Relaxed crystal structures

Y2O2(O2) (P-3m1), relaxed in r2SCANh:
{"group": "P-3m1", "cell": {"a": 3.696, "c": 6.866}, "sites": [["Y", "2d", "1/3", "2/3", 0.2115], ["O", "2d", "1/3", "2/3", 0.8787], ["O", "2c", 0, 0, 0.3931]]}
